Relaxed crystal structures

SnGe3 (P-4m2), relaxed in PBEsol:
{"group": "P-4m2", "cell": {"a": 4.166, "c": 5.919}, "sites": [["Sn", "1a", 0, 0, 0], ["Ge", "1c", 0.5, 0.5, 0.5], ["Ge", "2g", 0, 0.5, 0.2677]]}
